Relaxed structures: R-3m PdCoO2(0001) on P2/c ScTaO4(110)

11 cells of PdCoO2(0001) on 2 of ScTaO4(110), with [41-50] along [1-10]; the film is strained by +2.1% and −1.6% in the plane and +0.1% along its normal. The learned potential PET-MAD placed the film on the substrate, for up to three pairs of terminations. DFT then relaxed up to 6 Å on each side of the interface, with the rest of the substrate held and the rest of the film rigid, and the same atoms of each slab alone.

The interface (22 Co, 124 O, 22 Pd, 20 Sc and 20 Ta atoms), relaxed in r2SCAN+rVV10:
208
Lattice="-0.1221 7.4342 0 -10.2169 0 0 0 0 43.2" pbc="T T F"
O -8.853 0.898 6.866
O -3.745 0.898 6.866
O -8.394 4.347 6.93
O -3.286 4.347 6.93
Sc -8.621 6.354 7.499
Sc -3.513 6.354 7.499
Ta -8.872 2.64 7.61
Ta -3.764 2.64 7.61
O -5.492 3.022 8.023
O -0.383 3.022 8.023
O -6.865 6.916 8.12
O -1.757 6.916 8.12
O -7.984 2.359 9.244
O -2.876 2.359 9.244
O -9.606 6.033 9.257
O -4.498 6.033 9.257
Ta -6.19 6.923 9.846
Ta -1.082 6.923 9.846
Sc -6.192 3.192 9.894
Sc -1.083 3.192 9.894
O -5.337 1.213 10.094
O -0.229 1.213 10.094
O -7.102 5.03 10.128
O -1.994 5.03 10.128
O -9.549 3.717 10.945
O -4.441 3.717 10.945
O -7.835 7.325 10.899
O -2.727 7.325 10.899
Sc -8.721 1.682 11.159
Sc -3.613 1.682 11.159
Ta -8.745 5.409 11.16
Ta -3.637 5.409 11.16
O -5.266 6.382 11.69
O -0.158 6.382 11.69
O -6.998 2.675 11.814
O -1.889 2.675 11.814
O -7.994 5.328 12.888
O -2.885 5.328 12.888
O -9.679 1.627 12.988
O -4.571 1.627 12.988
Ta -6.202 2.616 13.523
Ta -1.094 2.616 13.523
Sc -6.263 6.332 13.524
Sc -1.155 6.332 13.524
O -5.439 4.335 13.728
O -0.331 4.335 13.728
O -7.125 0.713 13.761
O -2.017 0.713 13.761
O -7.834 2.98 14.587
O -2.725 2.98 14.587
O -9.642 6.793 14.62
O -4.533 6.793 14.62
Ta -8.757 1.078 14.825
Ta -3.648 1.078 14.825
Sc -8.818 4.796 14.824
Sc -3.709 4.796 14.824
O -5.28 2.066 15.36
O -0.171 2.066 15.36
O -7.087 5.8 15.46
O -1.979 5.8 15.46
O -7.994 0.995 16.554
O -2.885 0.995 16.554
O -9.802 4.729 16.654
O -4.693 4.729 16.654
Sc -6.263 1.999 17.19
Sc -1.155 1.999 17.19
Ta -6.324 5.717 17.189
Ta -1.216 5.717 17.189
O -5.439 0.002 17.394
O -0.331 0.002 17.394
O -7.247 3.815 17.427
O -2.139 3.815 17.427
O -9.642 2.46 18.285
O -4.533 2.46 18.285
O -7.956 6.082 18.253
O -2.848 6.082 18.253
Sc -8.818 0.463 18.489
Sc -3.709 0.463 18.489
Ta -8.879 4.179 18.49
Ta -3.77 4.179 18.49
O -5.402 5.168 19.026
O -0.293 5.168 19.026
O -7.087 1.467 19.126
O -1.979 1.467 19.126
O -8.125 4.108 20.217
O -3.003 4.083 20.217
O -9.784 0.399 20.328
O -4.686 0.389 20.313
Ta -6.311 1.408 20.843
Ta -1.172 1.404 20.833
Sc -6.399 5.124 20.824
Sc -1.267 5.121 20.847
O -5.536 3.113 21.052
O -0.434 3.129 21.059
O -2.242 6.93 21.134
O -7.35 6.934 21.178
O -7.909 1.769 21.94
O -2.751 1.72 22.036
O -4.697 5.544 21.952
O -9.796 5.589 22.034
Sc -3.79 3.534 22.18
Sc -8.909 3.559 22.191
Ta -3.908 7.236 22.162
Ta -8.979 7.299 22.265
O -5.333 0.934 22.662
O -0.232 0.947 22.662
O -7.184 4.576 22.71
O -2.15 4.612 22.711
O -3.347 7.132 23.946
O -8.362 7.387 24.012
O -9.664 3.676 24.082
O -4.581 3.717 24.121
Sc -1.539 0.744 24.191
Ta -1.112 4.455 24.299
Sc -6.407 0.802 24.372
Ta -6.285 4.375 24.352
O -7.192 2.694 24.648
O -0.766 6.364 24.644
O -1.952 2.646 24.66
O -6.049 6.248 24.662
Pd -8.188 0.344 26.515
Pd -5.121 1.22 26.498
Pd -9.886 2.533 26.54
Pd -4.383 3.856 26.491
Pd -8.971 5.108 26.532
Pd -3.481 6.641 26.484
Pd -2.344 2.03 26.578
Pd -7.168 3.023 26.628
Pd -1.667 4.563 26.636
Pd -6.209 5.99 26.638
Pd -0.74 7.007 26.585
O -8.069 0.45 28.574
O -5.304 1.131 28.643
O -2.521 1.81 28.582
O -9.956 2.488 28.59
O -7.173 3.163 28.606
O -4.4 3.837 28.563
O -9.071 5.18 28.616
O -6.3 5.871 28.608
O -3.517 6.547 28.555
O -0.747 7.221 28.586
O -1.636 4.516 28.708
Co -0.954 1.373 29.547
Co -8.394 2.043 29.547
Co -4.73 5.427 29.537
Co -6.5 0.027 29.569
Co -3.733 0.694 29.552
Co -5.613 2.719 29.564
Co -2.841 3.398 29.579
Co -10.282 4.073 29.586
Co -7.509 4.751 29.566
Co -1.959 6.109 29.577
Co -9.398 6.777 29.552
O -2.159 0.275 30.512
O -9.603 0.935 30.508
O -6.832 1.613 30.52
O -4.058 2.273 30.518
O -1.278 2.947 30.529
O -8.702 3.626 30.519
O -5.931 4.323 30.514
O -3.178 4.994 30.521
O -0.389 5.673 30.53
O -7.84 6.338 30.517
O -5.055 7.008 30.516
Pd -2.164 0.254 32.514
Pd -9.605 0.93 32.514
Pd -6.83 1.606 32.514
Pd -4.055 2.282 32.514
Pd -1.28 2.958 32.514
Pd -8.721 3.633 32.514
Pd -5.946 4.309 32.514
Pd -3.17 4.985 32.514
Pd -0.395 5.661 32.514
Pd -7.837 6.337 32.514
Pd -5.061 7.013 32.514
O -2.17 0.252 34.478
O -9.612 0.928 34.478
O -6.836 1.604 34.478
O -4.061 2.279 34.478
O -1.286 2.955 34.478
O -8.727 3.631 34.478
O -5.952 4.307 34.478
O -3.177 4.983 34.478
O -0.401 5.659 34.478
O -7.843 6.334 34.478
O -5.068 7.01 34.478
Co -8.046 0.492 35.461
Co -5.27 1.168 35.461
Co -2.495 1.843 35.461
Co -9.937 2.519 35.461
Co -7.161 3.195 35.461
Co -4.386 3.871 35.461
Co -1.611 4.547 35.461
Co -9.052 5.223 35.461
Co -6.277 5.898 35.461
Co -3.502 6.574 35.461
Co -0.726 7.25 35.461
O -6.483 0.05 36.325
O -3.708 0.726 36.325
O -0.933 1.401 36.325
O -8.374 2.077 36.325
O -5.599 2.753 36.325
O -2.824 3.429 36.325
O -10.265 4.105 36.325
O -7.49 4.781 36.325
O -4.715 5.456 36.325
O -1.939 6.132 36.325
O -9.381 6.808 36.325

The strained slab of R-3m PdCoO2(0001) alone (22 Co, 44 O and 22 Pd atoms), relaxed in r2SCAN+rVV10:
88
Lattice="-0.1221 7.4342 0 -10.2169 0 0 0 0 23.04" pbc="T T F"
Pd -8.024 0.491 6.638
Pd -5.248 1.167 6.638
Pd -2.473 1.842 6.638
Pd -9.915 2.518 6.638
Pd -7.139 3.194 6.638
Pd -4.364 3.87 6.638
Pd -1.589 4.546 6.638
Pd -9.03 5.222 6.638
Pd -6.255 5.897 6.638
Pd -3.479 6.573 6.638
Pd -0.704 7.249 6.638
O -8.046 0.462 8.676
O -5.27 1.138 8.676
O -2.495 1.814 8.676
O -9.937 2.49 8.676
O -7.161 3.166 8.677
O -4.386 3.842 8.677
O -1.611 4.518 8.676
O -9.052 5.194 8.676
O -6.277 5.869 8.676
O -3.502 6.545 8.676
O -0.727 7.221 8.676
Co -6.481 0.024 9.632
Co -3.705 0.7 9.631
Co -0.93 1.375 9.631
Co -8.372 2.051 9.631
Co -5.596 2.727 9.632
Co -2.821 3.403 9.631
Co -10.262 4.079 9.632
Co -7.487 4.755 9.632
Co -4.712 5.431 9.632
Co -1.937 6.106 9.632
Co -9.378 6.782 9.632
O -2.14 0.262 10.592
O -9.582 0.938 10.592
O -6.807 1.614 10.592
O -4.031 2.289 10.592
O -1.256 2.965 10.592
O -8.697 3.641 10.592
O -5.922 4.317 10.592
O -3.147 4.992 10.592
O -0.371 5.668 10.592
O -7.813 6.344 10.592
O -5.038 7.02 10.592
Pd -2.145 0.259 12.59
Pd -9.587 0.935 12.59
Pd -6.811 1.611 12.59
Pd -4.036 2.286 12.59
Pd -1.261 2.962 12.59
Pd -8.702 3.638 12.59
Pd -5.927 4.314 12.59
Pd -3.152 4.99 12.59
Pd -0.376 5.665 12.59
Pd -7.818 6.341 12.59
Pd -5.042 7.017 12.59
O -2.151 0.257 14.554
O -9.593 0.932 14.554
O -6.817 1.608 14.554
O -4.042 2.284 14.554
O -1.267 2.96 14.554
O -8.708 3.636 14.554
O -5.933 4.312 14.554
O -3.158 4.987 14.554
O -0.382 5.663 14.554
O -7.824 6.339 14.554
O -5.049 7.015 14.554
Co -8.027 0.496 15.537
Co -5.251 1.172 15.537
Co -2.476 1.848 15.537
Co -9.918 2.524 15.537
Co -7.142 3.2 15.537
Co -4.367 3.876 15.537
Co -1.592 4.551 15.537
Co -9.033 5.227 15.537
Co -6.258 5.903 15.537
Co -3.482 6.579 15.537
Co -0.707 7.255 15.537
O -6.464 0.054 16.401
O -3.689 0.73 16.401
O -0.914 1.406 16.401
O -8.355 2.082 16.401
O -5.58 2.758 16.401
O -2.805 3.434 16.401
O -10.246 4.109 16.401
O -7.471 4.785 16.401
O -4.696 5.461 16.401
O -1.92 6.137 16.401
O -9.362 6.813 16.401

The interface (22 Co, 124 O, 22 Pd, 20 Sc and 20 Ta atoms), relaxed in r2SCAN+rVV10:
208
Lattice="-0.1221 7.4342 0 -10.2169 0 0 0 0 43.2" pbc="T T F"
O -8.853 0.898 6.625
O -3.745 0.898 6.625
O -8.394 4.347 6.688
O -3.286 4.347 6.688
Sc -8.621 6.354 7.258
Sc -3.513 6.354 7.258
Ta -8.872 2.64 7.368
Ta -3.764 2.64 7.368
O -5.492 3.022 7.781
O -0.383 3.022 7.781
O -6.865 6.916 7.879
O -1.757 6.916 7.879
O -7.984 2.359 9.003
O -2.876 2.359 9.003
O -9.606 6.033 9.016
O -4.498 6.033 9.016
Ta -6.19 6.923 9.604
Ta -1.082 6.923 9.604
Sc -6.192 3.192 9.652
Sc -1.083 3.192 9.652
O -5.337 1.213 9.852
O -0.229 1.213 9.852
O -7.102 5.03 9.887
O -1.994 5.03 9.887
O -9.549 3.717 10.704
O -4.441 3.717 10.704
O -7.835 7.325 10.657
O -2.727 7.325 10.657
Sc -8.721 1.682 10.918
Sc -3.613 1.682 10.918
Ta -8.745 5.409 10.919
Ta -3.637 5.409 10.919
O -5.266 6.382 11.448
O -0.158 6.382 11.448
O -6.998 2.675 11.572
O -1.889 2.675 11.572
O -7.994 5.328 12.646
O -2.885 5.328 12.646
O -9.679 1.627 12.746
O -4.571 1.627 12.746
Ta -6.202 2.616 13.282
Ta -1.094 2.616 13.282
Sc -6.263 6.332 13.283
Sc -1.155 6.332 13.283
O -7.125 0.713 13.52
O -2.017 0.713 13.52
O -5.439 4.335 13.487
O -0.331 4.335 13.487
O -7.834 2.98 14.345
O -2.725 2.98 14.345
O -9.642 6.793 14.378
O -4.533 6.793 14.378
Ta -8.757 1.078 14.583
Ta -3.648 1.078 14.583
Sc -8.818 4.796 14.582
Sc -3.709 4.796 14.582
O -5.28 2.066 15.118
O -0.171 2.066 15.118
O -7.087 5.8 15.219
O -1.979 5.8 15.219
O -7.994 0.995 16.312
O -2.885 0.995 16.312
O -9.802 4.729 16.412
O -4.693 4.729 16.412
Sc -6.263 1.999 16.948
Sc -1.155 1.999 16.948
Ta -6.324 5.717 16.948
Ta -1.216 5.717 16.948
O -5.439 0.002 17.152
O -0.331 0.002 17.152
O -7.247 3.815 17.185
O -2.139 3.815 17.185
O -9.642 2.46 18.044
O -4.533 2.46 18.044
O -7.956 6.082 18.011
O -2.848 6.082 18.011
Sc -8.818 0.463 18.248
Sc -3.709 0.463 18.248
Ta -8.879 4.179 18.249
Ta -3.77 4.179 18.249
O -5.402 5.168 18.784
O -0.293 5.168 18.784
O -7.087 1.467 18.884
O -1.979 1.467 18.884
O -8.073 4.113 19.951
O -2.986 4.124 19.965
O -9.832 0.403 20.08
O -4.708 0.396 20.091
Ta -6.329 1.374 20.619
Ta -1.243 1.373 20.62
Sc -6.343 5.121 20.608
Sc -1.265 5.139 20.604
O -5.52 3.064 20.831
O -0.454 3.082 20.809
O -7.38 6.89 20.87
O -2.274 6.912 20.885
O -7.989 1.745 21.637
O -2.884 1.762 21.654
O -9.753 5.572 21.674
O -4.634 5.569 21.721
Sc -8.916 3.57 21.816
Sc -3.762 3.605 21.9
Ta -9.022 7.301 21.93
Ta -3.92 7.313 21.971
O -5.499 0.734 22.53
O -0.355 0.8 22.521
O -7.127 4.419 22.477
O -1.975 4.509 22.546
O -4.614 3.598 23.718
O -9.574 3.724 23.716
O -8.339 7.235 23.651
O -3.209 7.336 23.678
Ta -6.313 4.072 24.106
Ta -1.032 4.249 24.156
Sc -1.376 0.619 24.318
Sc -6.505 0.379 24.354
O -1.796 2.601 24.596
O -6.97 2.376 24.651
O -6.167 5.853 24.709
O -0.99 6.081 24.718
O -3.954 0.581 26.734
O -1.177 1.189 26.688
O -0.331 3.975 26.659
O -7.71 4.616 26.706
O -6.837 7.401 26.691
O -8.614 1.926 26.764
O -5.834 2.633 26.81
O -3.076 3.289 26.776
O -4.956 5.307 26.8
O -2.188 5.974 26.814
O -9.629 6.66 26.766
Co -9.827 0.801 27.642
Co -1.504 2.829 27.627
Co -8.948 3.519 27.608
Co -8.056 6.219 27.614
Co -2.397 0.128 27.66
Co -7.062 1.509 27.671
Co -4.267 2.163 27.658
Co -6.179 4.207 27.683
Co -3.4 4.856 27.66
Co -0.615 5.538 27.661
Co -5.285 6.912 27.655
O -8.257 0.369 28.616
O -5.487 1.056 28.634
O -2.698 1.717 28.626
O -10.161 2.407 28.601
O -7.409 3.098 28.633
O -4.604 3.756 28.65
O -1.815 4.402 28.627
O -9.256 5.104 28.602
O -6.508 5.807 28.626
O -3.734 6.464 28.639
O -0.942 7.131 28.635
Pd -8.27 0.369 30.597
Pd -5.492 1.049 30.607
Pd -2.714 1.717 30.603
Pd -10.162 2.398 30.59
Pd -7.399 3.08 30.605
Pd -4.607 3.75 30.614
Pd -1.83 4.413 30.602
Pd -9.27 5.103 30.591
Pd -6.506 5.784 30.602
Pd -3.73 6.454 30.608
Pd -0.949 7.125 30.604
O -8.274 0.365 32.6
O -5.499 1.041 32.6
O -2.724 1.717 32.6
O -10.165 2.392 32.6
O -7.39 3.068 32.6
O -4.614 3.744 32.6
O -1.839 4.42 32.6
O -9.281 5.096 32.6
O -6.505 5.772 32.6
O -3.73 6.447 32.6
O -0.955 7.123 32.6
Co -3.933 0.604 33.553
Co -1.158 1.28 33.553
Co -8.6 1.956 33.553
Co -5.824 2.631 33.553
Co -3.049 3.307 33.553
Co -0.274 3.983 33.553
Co -7.715 4.659 33.553
Co -4.94 5.335 33.553
Co -2.165 6.011 33.553
Co -9.606 6.686 33.553
Co -6.831 7.362 33.553
O -2.368 0.166 34.489
O -9.809 0.842 34.489
O -7.034 1.518 34.489
O -4.259 2.193 34.489
O -1.483 2.869 34.489
O -8.925 3.545 34.489
O -6.149 4.221 34.489
O -3.374 4.897 34.489
O -0.599 5.573 34.489
O -8.04 6.248 34.489
O -5.265 6.924 34.489
Pd -2.361 0.169 36.551
Pd -9.803 0.845 36.551
Pd -7.027 1.521 36.551
Pd -4.252 2.196 36.551
Pd -1.477 2.872 36.551
Pd -8.918 3.548 36.551
Pd -6.143 4.224 36.551
Pd -3.368 4.9 36.551
Pd -0.592 5.576 36.551
Pd -8.034 6.252 36.551
Pd -5.259 6.927 36.551

The strained slab of R-3m PdCoO2(0001) alone (22 Co, 44 O and 22 Pd atoms), relaxed in r2SCAN+rVV10:
88
Lattice="-0.1221 7.4342 0 -10.2169 0 0 0 0 23.04" pbc="T T F"
O -3.94 0.58 6.619
O -1.165 1.256 6.618
O -8.607 1.931 6.619
O -5.831 2.607 6.619
O -3.056 3.283 6.618
O -0.281 3.958 6.618
O -7.722 4.634 6.619
O -4.947 5.31 6.619
O -2.171 5.986 6.619
O -9.613 6.662 6.618
O -6.838 7.338 6.619
Co -2.378 0.136 7.497
Co -9.82 0.812 7.497
Co -7.045 1.488 7.497
Co -4.269 2.164 7.497
Co -1.494 2.84 7.497
Co -8.936 3.515 7.497
Co -6.161 4.191 7.497
Co -3.385 4.867 7.497
Co -0.61 5.543 7.497
Co -8.051 6.219 7.497
Co -5.276 6.895 7.497
O -8.254 0.375 8.479
O -5.479 1.051 8.479
O -2.703 1.726 8.479
O -10.145 2.402 8.479
O -7.37 3.078 8.479
O -4.594 3.754 8.479
O -1.819 4.43 8.479
O -9.26 5.106 8.479
O -6.485 5.781 8.479
O -3.709 6.457 8.479
O -0.935 7.133 8.48
Pd -8.259 0.368 10.453
Pd -5.484 1.044 10.453
Pd -2.709 1.72 10.453
Pd -10.15 2.395 10.453
Pd -7.375 3.071 10.453
Pd -4.6 3.747 10.453
Pd -1.824 4.423 10.453
Pd -9.266 5.099 10.453
Pd -6.491 5.774 10.453
Pd -3.715 6.45 10.453
Pd -0.94 7.126 10.453
O -8.264 0.362 12.451
O -5.489 1.038 12.451
O -2.713 1.714 12.451
O -10.155 2.39 12.451
O -7.379 3.066 12.451
O -4.604 3.741 12.451
O -1.829 4.417 12.451
O -9.27 5.093 12.451
O -6.495 5.769 12.451
O -3.72 6.445 12.451
O -0.944 7.121 12.451
Co -3.923 0.601 13.404
Co -1.148 1.277 13.404
Co -8.589 1.953 13.404
Co -5.814 2.629 13.404
Co -3.038 3.305 13.404
Co -0.263 3.981 13.404
Co -7.705 4.656 13.404
Co -4.929 5.332 13.404
Co -2.154 6.008 13.404
Co -9.596 6.684 13.404
Co -6.82 7.36 13.404
O -2.357 0.163 14.34
O -9.799 0.839 14.34
O -7.024 1.515 14.34
O -4.248 2.191 14.34
O -1.473 2.867 14.34
O -8.914 3.543 14.34
O -6.139 4.218 14.34
O -3.364 4.894 14.34
O -0.589 5.57 14.34
O -8.03 6.246 14.34
O -5.255 6.922 14.34
Pd -2.351 0.166 16.403
Pd -9.792 0.842 16.403
Pd -7.017 1.518 16.403
Pd -4.242 2.194 16.403
Pd -1.466 2.87 16.403
Pd -8.908 3.546 16.403
Pd -6.133 4.221 16.403
Pd -3.357 4.897 16.403
Pd -0.582 5.573 16.403
Pd -8.024 6.249 16.403
Pd -5.248 6.925 16.403
